Relaxed crystal structures

K3PS4 (Pnma), relaxed in r2SCAN:
{"group": "Pnma", "cell": {"a": 9.028, "b": 10.552, "c": 9.136}, "sites": [["K", "4c", 0.1446, 0.25, 0.0833], ["K", "8d", 0.0502, 0.543, 0.2968], ["P", "4c", 0.2211, 0.25, 0.52], ["S", "4c", 0.0154, 0.25, 0.422], ["S", "4c", 0.1978, 0.25, 0.7431], ["S", "8d", 0.1672, 0.5895, 0.9594]]}

KNa2PS4 (P-421c), relaxed in r2SCAN:
{"group": "P-42_1c", "cell": {"a": 6.864, "c": 7.842}, "sites": [["K", "2a", 0, 0, 0], ["Na", "4d", 0, 0.5, 0.1206], ["P", "2b", 0, 0, 0.5], ["S", "8e", 0.146, 0.2023, 0.355]]}
